Relaxed structures from a DFT study of interstitial H near the interface of SiO2 on Si0.5Ge0.5(001) strained to Si

They can include metastable forms and reference structures, such as a clean host or a free molecule. Learned potentials proposed many of the starting structures, and made any amorphous part.

A periodic cell (Ge44H7O69Si89, charge +1), relaxed in r2SCAN:
209
Lattice="10.8886 0 0 0 10.8886 0 0.5626 0.159 30.5215" pbc="T T T"
O 2.862 8.154 0.137
O 8.375 2.668 0.247
Si 4.386 4.133 0.63
Si 1.688 7.08 0.581
Si 3.926 9.317 0.632
Si 1.315 1.229 0.698
Si 9.137 9.098 0.749
Si 7.282 1.54 0.754
Si 9.445 3.783 0.83
Si 7.498 7.347 0.757
Si 2.798 5.394 1.864
Ge 5.623 8.232 1.938
Ge 5.725 2.799 2.043
Si 8.315 5.496 1.99
Ge 0.143 8.233 1.961
Si 2.81 10.879 2.003
Si 8.285 10.825 2.111
Ge 0.112 2.637 2.16
Ge 4.225 1.389 3.35
Ge 4.21 6.766 3.297
Si 1.537 4.085 3.386
Ge 9.719 6.792 3.419
Si 1.494 9.557 3.429
Ge 9.631 1.271 3.548
Si 7.027 4.162 3.465
Si 6.886 9.557 3.475
Si 2.892 8.185 4.734
Si 2.903 2.775 4.773
Si 8.339 2.775 4.845
Ge 0.184 5.405 4.839
Ge 5.569 5.445 4.822
Si 8.321 8.202 4.78
Ge 0.16 10.825 4.925
Ge 5.546 10.908 4.859
Ge 1.572 1.4 6.218
Ge 6.981 1.403 6.231
Si 4.208 4.092 6.221
Si 9.682 4.083 6.248
Ge 1.584 6.825 6.199
Ge 6.992 6.837 6.21
Si 4.176 9.523 6.208
Si 9.628 9.496 6.258
Ge 5.609 2.789 7.636
Si 2.89 5.436 7.623
Si 8.327 5.433 7.607
Ge 0.172 8.186 7.623
Ge 5.609 8.237 7.621
Si 2.871 10.875 7.616
Si 8.313 10.88 7.626
Ge 0.191 2.774 7.656
Ge 4.223 1.373 9.008
Ge 9.668 1.366 9.035
Si 7.008 4.114 9.031
Ge 4.231 6.822 9.027
Ge 9.675 6.795 9.024
Si 1.539 9.547 9.02
Si 6.988 9.565 9.047
Si 1.574 4.116 9.055
Si 2.928 2.77 10.425
Si 8.345 2.783 10.428
Ge 5.644 5.453 10.439
Si 2.895 8.232 10.411
Si 8.342 8.201 10.404
Ge 5.607 10.914 10.446
Ge 11.052 10.858 10.447
Ge 11.066 5.435 10.458
Ge 1.597 1.371 11.81
Si 4.265 4.11 11.831
Si 9.675 4.102 11.847
Ge 1.562 6.867 11.843
Si 9.643 9.523 11.828
Si 4.224 9.563 11.821
Ge 7.007 1.415 11.857
Ge 7.037 6.838 11.859
Ge 11.075 2.736 13.186
Si 2.968 5.491 13.193
Ge 5.635 8.268 13.209
Si 8.307 10.85 13.219
Si 2.901 10.873 13.249
Ge 5.669 2.863 13.304
Si 8.373 5.446 13.275
Ge 11.018 8.218 13.264
Si 1.574 4.139 14.507
Ge 9.707 1.299 14.563
Ge 4.296 6.877 14.626
Si 1.537 9.54 14.642
Ge 4.319 1.325 14.653
Ge 9.682 6.813 14.736
Si 6.982 9.557 14.677
Si 7.077 4.169 14.755
Si 3.125 2.983 15.782
Si 8.444 2.701 16.002
Ge 11.171 5.405 16.039
Si 2.858 8.186 16.008
Si 11.124 10.919 15.995
Ge 5.771 5.655 16.123
Si 8.334 8.257 16.094
Ge 5.678 10.906 16.178
O 1.235 1.165 16.743
Si 10.122 3.703 17.288
Si 4.128 4.459 17.333
Si 7.37 1.186 17.429
Si 1.836 6.569 17.384
Si 4.031 9.644 17.377
Si 9.54 9.806 17.395
Ge 6.936 7.181 17.763
O 3.017 5.531 17.875
O 8.438 10.921 17.906
Si 0.78 2.122 18.003
H 3.098 10.607 18.03
O 2.181 2.742 18.558
O 4.954 3.809 18.562
H 9.628 4.212 18.575
O 1.097 7.141 18.715
O 10.057 8.97 18.707
O 6.854 1.983 18.755
Si 5.357 8.564 18.916
O 10.934 1.161 19.086
Si 6.289 3.367 19.372
O 7.462 4.491 19.396
H 2.463 2.736 19.484
O 9.552 6.428 19.463
Si 10.638 7.643 19.453
Si 7.971 6.031 19.658
O 5.99 9.805 19.805
O 4.715 7.513 20.01
Si 10.768 1.176 20.697
O 5.772 3.106 20.863
O 11.042 8.081 20.952
O 9.197 1.12 21.096
O 0.581 2.537 21.202
O 7.714 6.311 21.246
O 4.622 0.764 21.26
Si 5.593 10.361 21.285
O 0.603 10.732 21.269
O 3.162 2.897 21.395
Si 4.49 7.626 21.622
Si 4.648 2.319 21.71
O 1.519 4.886 21.95
O 2.973 7.178 21.944
Si 10.877 9.373 21.914
O 4.801 9.165 22.045
O 6.948 10.814 22.019
Si 1.719 3.271 22.086
O 9.283 9.606 22.14
Si 8.521 0.146 22.217
O 5.474 6.655 22.444
Si 6.966 6.086 22.677
Si 2.283 6.016 22.833
O 6.927 4.518 23.103
O 5.098 2.539 23.245
O 0.744 9.123 23.307
O 8.772 0.826 23.647
O 1.578 2.697 23.577
O 3.45 5.207 23.608
O 1.314 6.654 23.946
O 7.641 6.922 23.887
Si 6.149 3.469 24.075
H 1.98 3.149 24.329
Si 0.619 8.014 24.476
O 9.967 7.691 24.733
O 7.164 2.507 24.873
Si 8.056 1.168 25.048
O 5.315 4.329 25.163
Si 3.893 5.085 25.152
Si 8.534 7.181 25.215
O 7.129 10.787 25.47
O 2.719 4.164 25.797
O 4.012 6.54 25.828
O 1.291 8.558 25.819
O 8.693 5.784 26.032
O 9.254 1.45 26.09
O 7.921 8.338 26.177
O 5.399 8.805 26.217
H 2.786 10.543 26.309
Si 6.843 9.521 26.447
O 0.742 2.664 26.68
Si 4.509 7.636 26.919
Si 2.107 9.403 26.933
Si 2.025 3.543 27.122
Si 10.137 2.233 27.187
O 9.362 3.618 27.536
Si 8.968 5.194 27.517
O 3.214 8.37 27.557
O 3.128 2.614 27.847
O 5.3 4.153 27.922
O 5.39 6.828 28.021
O 6.898 10.131 27.953
O 1.629 4.777 28.077
O 1.084 9.958 28.059
O 5.399 1.452 28.244
O 10.192 6.049 28.187
O 10.346 1.187 28.413
O 7.605 5.373 28.361
Si 4.582 2.819 28.522
Si 6.017 5.452 28.604
Si 6.16 0.23 29.003
Si 0.59 5.543 29.046
Si 11.018 10.757 29.089
O 9.908 9.734 29.691
O 1.413 6.73 29.774
H 7.759 7.28 29.849
O 5.082 10.236 29.831
O 7.254 0.914 29.972
O 4.438 3.119 30.111
O 10.916 4.478 30.113
H 2.438 2.273 30.201
O 5.742 5.389 30.208
O 0.953 0.306 30.407

A periodic cell (Ge44H7O69Si89, charge -1), relaxed in r2SCAN:
209
Lattice="10.8886 0 0 0 10.8886 0 0.5626 0.159 30.5215" pbc="T T T"
O 2.866 8.171 0.123
O 8.378 2.686 0.24
Si 4.407 4.153 0.64
Si 1.694 7.1 0.585
Si 3.932 9.335 0.622
Si 1.327 1.256 0.706
Si 7.506 7.367 0.742
Si 9.145 9.121 0.733
Si 7.286 1.563 0.768
Si 9.45 3.798 0.827
Si 2.802 5.405 1.859
Ge 5.625 8.243 1.925
Si 8.316 5.513 1.978
Ge 0.142 8.249 1.955
Si 2.814 10.89 1.998
Ge 5.727 2.813 2.058
Si 8.287 10.835 2.107
Ge 0.106 2.648 2.162
Ge 4.212 6.777 3.292
Ge 4.222 1.395 3.352
Si 1.535 4.093 3.382
Ge 9.716 6.805 3.412
Si 1.493 9.568 3.423
Ge 9.627 1.279 3.55
Si 7.03 4.181 3.466
Si 6.883 9.565 3.468
Si 2.881 8.186 4.727
Si 2.887 2.771 4.773
Si 8.327 2.78 4.842
Ge 0.174 5.409 4.833
Ge 5.563 5.452 4.823
Si 8.309 8.204 4.777
Ge 0.153 10.826 4.921
Ge 5.538 10.907 4.857
Ge 1.556 1.396 6.222
Ge 6.967 1.408 6.228
Si 4.195 4.087 6.21
Si 9.669 4.082 6.241
Ge 1.573 6.827 6.194
Ge 6.983 6.842 6.213
Si 4.162 9.518 6.203
Si 9.615 9.497 6.252
Ge 5.584 2.784 7.633
Si 2.869 5.419 7.611
Si 8.311 5.423 7.606
Ge 0.153 8.181 7.617
Ge 5.583 8.227 7.622
Si 2.852 10.861 7.615
Si 8.292 10.877 7.62
Ge 0.159 2.761 7.653
Ge 4.199 1.362 9.002
Ge 9.631 1.361 9.039
Si 1.545 4.099 9.04
Si 6.983 4.106 9.03
Ge 4.21 6.793 9.017
Ge 9.661 6.782 9.017
Si 1.518 9.53 9.023
Si 6.958 9.567 9.039
Si 2.887 2.749 10.41
Si 8.29 2.762 10.44
Ge 5.611 5.428 10.449
Si 2.861 8.177 10.401
Si 8.312 8.189 10.375
Ge 11.024 10.852 10.436
Ge 11.046 5.415 10.454
Ge 5.578 10.911 10.45
Ge 1.564 1.356 11.809
Si 4.222 4.071 11.826
Si 9.637 4.088 11.834
Ge 7.011 6.837 11.841
Si 4.183 9.525 11.784
Si 9.61 9.501 11.797
Ge 6.94 1.422 11.898
Ge 1.552 6.813 11.864
Ge 11.03 2.727 13.178
Si 2.934 5.408 13.233
Ge 10.997 8.205 13.222
Ge 5.611 8.268 13.193
Si 2.825 10.774 13.21
Si 8.286 10.837 13.189
Si 8.324 5.435 13.262
Ge 5.514 2.787 13.359
Ge 9.736 1.211 14.54
Si 1.554 4.05 14.548
Ge 4.284 6.872 14.611
Ge 4.126 1.225 14.659
Si 6.974 4.181 14.711
Ge 9.64 6.845 14.695
Si 1.389 9.571 14.656
Si 6.964 9.563 14.67
Si 8.381 2.668 15.817
Si 2.81 8.205 15.929
Si 2.77 2.633 16.004
Ge 11.15 5.436 15.953
Si 0.356 0.205 16.077
Ge 5.884 5.828 16.143
Si 8.385 8.348 16.099
Ge 5.637 10.919 16.148
O 4.096 3.447 16.533
Si 9.937 3.787 17.096
Si 1.839 6.582 17.311
Si 4.003 9.622 17.335
Si 9.604 9.932 17.3
Si 7.355 1.254 17.353
O 2.075 2.366 17.467
Si 4.379 4.727 17.47
O 3.014 5.551 17.832
Ge 7.038 7.283 17.78
O 8.456 0.133 17.852
H 3.072 10.578 18.004
H 9.21 4.499 18.147
Si 0.728 2.752 18.291
O 6.834 2.159 18.623
O 1.125 7.208 18.637
O 10.087 9.059 18.645
O 5.08 4.221 18.841
Si 5.365 8.593 18.883
O 11.083 1.456 19.146
H 1.149 3.797 19.257
Si 6.375 3.472 19.45
Si 10.681 7.736 19.375
O 9.624 6.499 19.471
O 7.6 4.527 19.626
Si 8.052 6.103 19.692
O 5.926 9.868 19.789
O 4.753 7.533 20.002
Si 10.837 1.258 20.718
O 5.885 2.985 20.9
O 11.114 8.145 20.885
O 9.245 1.139 21.06
O 0.654 10.768 21.209
O 7.811 6.47 21.284
Si 5.608 10.366 21.3
O 4.618 0.744 21.408
O 0.581 2.525 21.472
O 3.243 2.936 21.507
Si 4.543 7.62 21.607
Si 4.708 2.319 21.767
Si 10.936 9.415 21.854
O 1.564 4.894 22.02
O 3.024 7.189 21.955
O 6.999 10.807 21.98
O 4.88 9.138 22.078
O 9.346 9.638 22.128
Si 8.566 0.169 22.17
Si 1.802 3.281 22.185
O 5.514 6.625 22.425
Si 7.035 6.15 22.67
Si 2.335 6.039 22.855
O 7.041 4.576 23.1
O 5.194 2.589 23.297
O 0.795 9.154 23.26
O 8.788 0.858 23.61
O 3.507 5.25 23.647
O 1.721 2.761 23.711
O 7.648 6.998 23.914
O 1.374 6.701 23.968
Si 6.251 3.54 24.077
H 2.221 3.209 24.4
Si 0.666 8.07 24.444
O 10.015 7.742 24.726
O 7.263 2.583 24.896
Si 8.117 1.215 25.021
O 5.429 4.423 25.166
Si 3.987 5.139 25.171
Si 8.579 7.245 25.211
O 7.176 10.851 25.48
O 4.075 6.6 25.838
O 1.335 8.64 25.786
O 2.843 4.206 25.857
O 8.73 5.843 26.028
O 9.339 1.467 26.05
O 7.985 8.405 26.189
O 5.455 8.857 26.235
H 2.828 10.612 26.329
Si 6.899 9.58 26.451
O 0.791 2.718 26.674
Si 4.557 7.691 26.931
Si 2.142 9.458 26.92
Si 2.074 3.584 27.134
Si 10.187 2.269 27.158
O 9.388 3.645 27.496
Si 8.989 5.221 27.5
O 3.249 8.426 27.547
O 3.139 2.629 27.882
O 5.299 4.187 27.925
O 5.419 6.87 28.042
O 1.104 9.99 28.045
O 6.942 10.177 27.962
O 1.655 4.816 28.081
O 5.421 1.48 28.236
O 10.206 6.068 28.19
O 7.619 5.381 28.338
O 10.38 1.228 28.392
Si 4.603 2.843 28.531
Si 6.035 5.479 28.607
Si 6.174 0.258 29.006
Si 0.602 5.561 29.051
Si 11.039 10.792 29.075
O 9.923 9.774 29.675
O 1.414 6.754 29.777
H 7.769 7.302 29.831
O 5.089 10.252 29.813
O 7.253 0.943 29.983
O 4.474 3.133 30.119
O 10.927 4.484 30.103
H 2.459 2.314 30.227
O 5.77 5.404 30.209
O 0.979 0.34 30.386

A periodic cell (Ge44H7O69Si89, charge -1), relaxed in r2SCAN:
209
Lattice="10.8886 0 0 0 10.8886 0 0.5626 0.159 30.5215" pbc="T T T"
O 2.862 8.169 0.119
O 8.377 2.676 0.243
Si 4.407 4.148 0.632
Si 1.692 7.093 0.578
Si 3.934 9.33 0.613
Si 1.316 1.259 0.706
Si 7.503 7.359 0.747
Si 9.143 9.111 0.735
Si 7.284 1.55 0.759
Si 9.445 3.793 0.832
Si 2.802 5.402 1.855
Ge 5.621 8.24 1.928
Si 8.312 5.506 1.986
Ge 0.141 8.239 1.956
Si 2.811 10.888 1.991
Ge 5.725 2.804 2.051
Si 8.283 10.828 2.107
Ge 0.104 2.65 2.172
Ge 4.206 6.775 3.294
Ge 4.216 1.395 3.354
Si 1.535 4.098 3.388
Ge 9.712 6.801 3.421
Si 1.491 9.565 3.421
Si 7.024 4.172 3.468
Si 6.879 9.563 3.472
Ge 9.62 1.274 3.55
Si 2.877 8.186 4.731
Si 2.887 2.777 4.782
Si 8.323 2.775 4.848
Ge 0.174 5.409 4.844
Ge 5.556 5.447 4.823
Si 8.305 8.204 4.785
Ge 0.147 10.822 4.922
Ge 5.533 10.907 4.862
Ge 1.547 1.398 6.22
Ge 6.963 1.407 6.239
Si 4.193 4.097 6.228
Si 9.668 4.076 6.249
Ge 1.57 6.832 6.206
Ge 6.974 6.837 6.215
Si 4.155 9.52 6.209
Si 9.611 9.497 6.263
Ge 5.583 2.785 7.647
Si 2.87 5.438 7.634
Si 8.304 5.417 7.605
Ge 0.148 8.182 7.633
Ge 5.576 8.225 7.628
Si 2.839 10.865 7.615
Si 8.29 10.88 7.636
Ge 0.159 2.758 7.666
Ge 4.178 1.369 9.004
Si 6.988 4.108 9.044
Ge 9.651 6.773 9.018
Si 1.509 9.544 9.037
Si 6.95 9.563 9.045
Ge 9.631 1.361 9.064
Si 1.548 4.103 9.051
Ge 4.204 6.821 9.056
Si 2.89 2.761 10.434
Si 2.851 8.226 10.444
Si 8.304 8.179 10.378
Ge 5.55 10.906 10.439
Si 8.299 2.77 10.467
Ge 5.611 5.43 10.46
Ge 11.033 5.403 10.455
Ge 11.025 10.855 10.472
Ge 1.557 1.384 11.842
Ge 1.536 6.811 11.849
Si 9.595 9.485 11.804
Ge 6.902 1.419 11.871
Si 4.229 4.085 11.853
Si 9.658 4.082 11.878
Ge 7.013 6.83 11.858
Si 4.166 9.588 11.85
Si 8.214 10.808 13.147
Si 2.909 5.422 13.23
Ge 10.955 8.146 13.227
Ge 5.586 8.256 13.187
Ge 11.058 2.737 13.257
Si 8.344 5.438 13.285
Si 2.864 10.918 13.309
Ge 5.558 2.815 13.379
Ge 9.574 1.259 14.477
Si 1.574 4.108 14.626
Ge 4.274 6.85 14.602
Si 1.459 9.494 14.56
Si 7.051 4.138 14.741
Si 6.914 9.552 14.658
Ge 4.152 1.42 14.83
Ge 9.662 6.776 14.775
Si 2.803 8.177 15.926
Si 10.921 10.775 15.864
Si 8.47 2.72 15.977
Ge 11.08 5.312 16.114
Ge 5.825 5.7 16.1
Si 8.267 8.245 16.07
Si 2.964 3.027 16.21
Ge 5.623 10.911 16.16
O 0.974 1.007 16.581
Si 4.215 4.619 17.334
Si 1.799 6.589 17.327
Si 3.982 9.604 17.325
Si 7.332 1.223 17.371
Si 9.424 9.781 17.359
Si 9.877 3.787 17.5
Si 0.65 2.161 17.706
O 2.184 2.768 17.673
Ge 6.949 7.176 17.763
O 3.081 5.697 17.86
O 8.394 10.957 17.894
H 3.055 10.559 18
O 4.986 4.011 18.64
O 1.107 7.283 18.637
O 6.776 2.035 18.682
O 9.968 8.998 18.704
Si 5.33 8.55 18.869
O 11.223 1.28 19.054
Si 6.293 3.414 19.375
H 1.498 4.615 19.428
Si 10.646 7.698 19.409
O 7.506 4.484 19.494
H 0.759 4.568 19.491
O 9.616 6.44 19.47
Si 8.042 6.019 19.634
O 5.914 9.838 19.74
O 4.737 7.518 20.018
Si 10.898 1.239 20.62
O 5.807 3.074 20.868
O 11.084 8.134 20.91
O 9.3 1.136 20.965
O 7.78 6.366 21.229
Si 5.621 10.38 21.24
O 0.688 10.773 21.226
O 4.63 0.762 21.334
O 0.604 2.566 21.302
O 3.222 2.943 21.535
Si 4.554 7.638 21.623
Si 4.69 2.327 21.745
Si 10.943 9.428 21.862
O 7.024 10.847 21.875
O 1.549 4.919 22.038
O 3.035 7.212 21.988
Si 8.589 0.212 22.096
Si 1.758 3.296 22.143
O 4.907 9.165 22.058
O 9.357 9.675 22.128
O 5.53 6.65 22.444
Si 7.038 6.115 22.646
Si 2.343 6.049 22.869
O 7.017 4.552 23.106
O 5.205 2.545 23.274
O 0.797 9.154 23.268
O 8.764 0.93 23.532
O 3.515 5.237 23.638
O 1.583 2.749 23.654
O 7.705 6.964 23.864
O 1.4 6.708 24
Si 6.234 3.507 24.076
H 2.064 3.181 24.367
Si 0.679 8.076 24.458
O 10.033 7.736 24.748
O 7.244 2.563 24.913
Si 8.123 1.207 24.975
O 5.402 4.375 25.169
Si 3.974 5.115 25.167
Si 8.591 7.218 25.19
O 7.212 10.813 25.424
O 2.81 4.197 25.839
O 4.079 6.573 25.841
O 1.343 8.665 25.793
O 9.354 1.448 26
O 8.731 5.817 26.011
O 7.971 8.368 26.164
O 5.453 8.847 26.212
Si 6.904 9.563 26.415
H 2.849 10.619 26.365
O 0.792 2.693 26.668
Si 4.565 7.677 26.919
Si 2.158 9.459 26.937
Si 10.181 2.242 27.13
Si 2.07 3.567 27.127
O 9.382 3.618 27.476
Si 8.99 5.196 27.482
O 3.262 8.411 27.545
O 3.146 2.617 27.866
O 5.3 4.182 27.921
O 6.943 10.18 27.922
O 5.436 6.865 28.032
O 1.656 4.788 28.091
O 1.125 9.978 28.073
O 5.425 1.474 28.236
O 10.21 6.041 28.173
O 7.626 5.363 28.331
O 10.361 1.195 28.361
Si 4.605 2.837 28.524
Si 6.042 5.47 28.599
Si 6.183 0.245 28.988
Si 0.601 5.546 29.047
Si 11.032 10.782 29.075
O 9.922 9.757 29.677
O 1.412 6.743 29.77
H 7.767 7.289 29.837
O 5.105 10.233 29.8
O 7.264 0.924 29.971
O 4.468 3.13 30.112
O 10.919 4.482 30.11
H 2.451 2.313 30.225
O 5.774 5.397 30.202
O 0.945 0.36 30.393

A periodic cell (Ge44H7O69Si89, net moment 1 μB), relaxed in r2SCAN:
209
Lattice="10.8886 0 0 0 10.8886 0 0.5626 0.159 30.5215" pbc="T T T"
O 2.869 8.164 0.125
O 8.382 2.678 0.241
Si 4.399 4.153 0.628
Si 1.695 7.093 0.579
Si 3.936 9.327 0.62
Si 1.323 1.244 0.697
Si 7.506 7.357 0.745
Si 9.143 9.112 0.735
Si 7.287 1.555 0.757
Si 9.453 3.79 0.83
Si 2.802 5.402 1.859
Ge 5.626 8.235 1.929
Ge 5.728 2.811 2.043
Si 8.317 5.505 1.982
Ge 0.144 8.242 1.952
Si 2.815 10.884 1.994
Si 8.285 10.83 2.106
Ge 0.11 2.638 2.163
Ge 4.226 1.393 3.343
Ge 4.212 6.771 3.293
Si 1.538 4.088 3.381
Ge 9.72 6.799 3.412
Si 1.496 9.562 3.421
Ge 9.628 1.272 3.549
Si 7.029 4.171 3.463
Si 6.885 9.56 3.469
Si 2.885 8.183 4.728
Si 2.895 2.769 4.768
Si 8.33 2.775 4.841
Ge 0.179 5.404 4.833
Ge 5.564 5.445 4.821
Si 8.314 8.2 4.776
Ge 0.155 10.819 4.92
Ge 5.54 10.906 4.853
Ge 1.563 1.394 6.213
Ge 6.971 1.402 6.228
Si 4.2 4.083 6.214
Si 9.674 4.08 6.241
Ge 1.577 6.823 6.194
Ge 6.987 6.835 6.208
Si 4.167 9.518 6.202
Si 9.62 9.492 6.255
Ge 0.17 2.758 7.647
Ge 5.595 2.78 7.637
Si 2.874 5.419 7.613
Si 8.316 5.423 7.606
Ge 0.159 8.177 7.621
Ge 5.593 8.226 7.617
Si 2.857 10.863 7.611
Si 8.297 10.874 7.622
Ge 4.207 1.359 9.003
Ge 9.644 1.36 9.034
Si 1.549 4.098 9.041
Si 6.997 4.105 9.033
Ge 4.219 6.797 9.014
Ge 9.662 6.784 9.023
Si 1.524 9.536 9.02
Si 6.967 9.559 9.042
Si 2.9 2.755 10.41
Si 8.315 2.762 10.44
Ge 5.627 5.437 10.443
Si 2.868 8.187 10.393
Si 8.321 8.191 10.393
Ge 5.582 10.898 10.449
Ge 11.028 10.851 10.44
Ge 11.041 5.406 10.454
Ge 1.571 1.361 11.802
Si 4.238 4.086 11.817
Ge 1.55 6.82 11.838
Si 4.194 9.513 11.794
Si 9.621 9.508 11.818
Ge 6.964 1.407 11.874
Si 9.644 4.088 11.859
Ge 7.021 6.833 11.856
Ge 11.077 2.75 13.195
Si 2.949 5.447 13.202
Ge 10.992 8.18 13.23
Ge 5.62 8.258 13.213
Si 2.858 10.81 13.201
Si 8.286 10.836 13.213
Ge 5.574 2.805 13.314
Si 8.335 5.44 13.292
Ge 9.7 1.291 14.539
Si 1.594 4.118 14.543
Ge 4.203 1.267 14.609
Ge 4.285 6.856 14.625
Si 1.472 9.515 14.616
Si 6.986 4.162 14.73
Ge 9.652 6.832 14.745
Si 6.96 9.557 14.694
Si 2.767 2.598 15.898
Si 8.382 2.695 15.91
Si 10.947 10.758 15.939
Ge 11.166 5.421 16.017
Si 2.835 8.189 15.964
Si 8.292 8.259 16.14
Ge 5.62 10.921 16.148
Ge 5.763 5.679 16.163
O 1.678 1.805 16.857
O 3.766 3.26 17.003
Si 9.984 3.761 17.195
Si 7.293 1.255 17.38
Si 1.819 6.616 17.372
Si 4.005 9.626 17.356
Si 9.425 9.832 17.421
Si 4.27 4.668 17.609
Ge 6.942 7.158 17.798
O 8.368 0.117 17.913
O 3.001 5.633 17.956
H 3.056 10.569 18.017
Si 0.781 2.455 18.082
H 9.402 4.375 18.386
O 6.741 2.168 18.621
O 1.064 7.277 18.652
O 9.974 9.056 18.764
H 1.674 3.324 18.88
Si 5.341 8.562 18.907
O 11.103 1.252 19.038
O 5.095 4.308 18.953
Si 6.365 3.471 19.505
O 9.59 6.484 19.504
Si 10.631 7.731 19.453
O 7.634 4.476 19.645
Si 8.026 6.065 19.731
O 5.931 9.838 19.784
O 4.708 7.531 20.027
Si 10.876 1.21 20.642
O 5.911 2.956 20.947
O 9.29 1.136 21.017
O 11.086 8.135 20.95
O 0.644 2.551 21.234
O 0.691 10.758 21.232
O 7.766 6.439 21.306
Si 5.627 10.355 21.297
O 4.62 0.723 21.398
O 3.268 2.934 21.499
Si 4.527 7.622 21.639
Si 4.713 2.291 21.793
O 1.578 4.912 21.919
Si 10.95 9.426 21.911
O 7.027 10.828 21.928
O 3.001 7.227 21.987
Si 1.792 3.296 22.084
O 4.921 9.13 22.095
Si 8.585 0.211 22.159
O 9.368 9.683 22.179
O 5.478 6.598 22.441
Si 6.995 6.122 22.703
Si 2.303 6.036 22.83
O 7.005 4.548 23.123
O 5.179 2.543 23.327
O 0.813 9.156 23.308
O 8.755 0.952 23.576
O 1.587 2.77 23.595
O 3.458 5.231 23.627
O 1.304 6.658 23.93
O 7.611 6.976 23.934
Si 6.217 3.517 24.111
H 2.058 3.188 24.323
Si 0.641 8.033 24.457
O 9.977 7.742 24.7
Si 8.1 1.218 25.02
O 7.223 2.578 24.955
O 5.376 4.414 25.167
Si 3.933 5.13 25.157
Si 8.559 7.227 25.221
O 7.191 10.818 25.439
O 2.786 4.194 25.827
O 4.032 6.595 25.82
O 1.308 8.541 25.821
O 9.328 1.449 26.045
O 8.734 5.824 26.028
O 7.971 8.381 26.204
O 5.445 8.844 26.207
H 2.767 10.565 26.268
Si 6.888 9.566 26.433
O 0.777 2.693 26.667
Si 4.545 7.68 26.909
Si 2.118 9.419 26.914
Si 2.055 3.568 27.124
Si 10.173 2.249 27.158
O 9.38 3.628 27.501
Si 8.985 5.205 27.503
O 3.254 8.425 27.547
O 3.134 2.622 27.863
O 5.295 4.176 27.918
O 6.926 10.181 27.936
O 5.415 6.855 28.01
O 1.095 9.97 28.043
O 1.644 4.795 28.08
O 5.409 1.474 28.242
O 10.199 6.053 28.197
O 7.613 5.372 28.337
O 10.369 1.208 28.391
Si 4.591 2.838 28.524
Si 6.027 5.471 28.593
Si 6.172 0.252 28.998
Si 0.601 5.551 29.05
Si 11.032 10.776 29.073
O 9.918 9.759 29.679
O 1.419 6.745 29.772
H 7.767 7.289 29.836
O 5.1 10.24 29.815
O 7.258 0.933 29.973
O 4.455 3.135 30.112
O 10.933 4.481 30.116
H 2.451 2.302 30.217
O 5.755 5.407 30.197
O 0.974 0.326 30.384
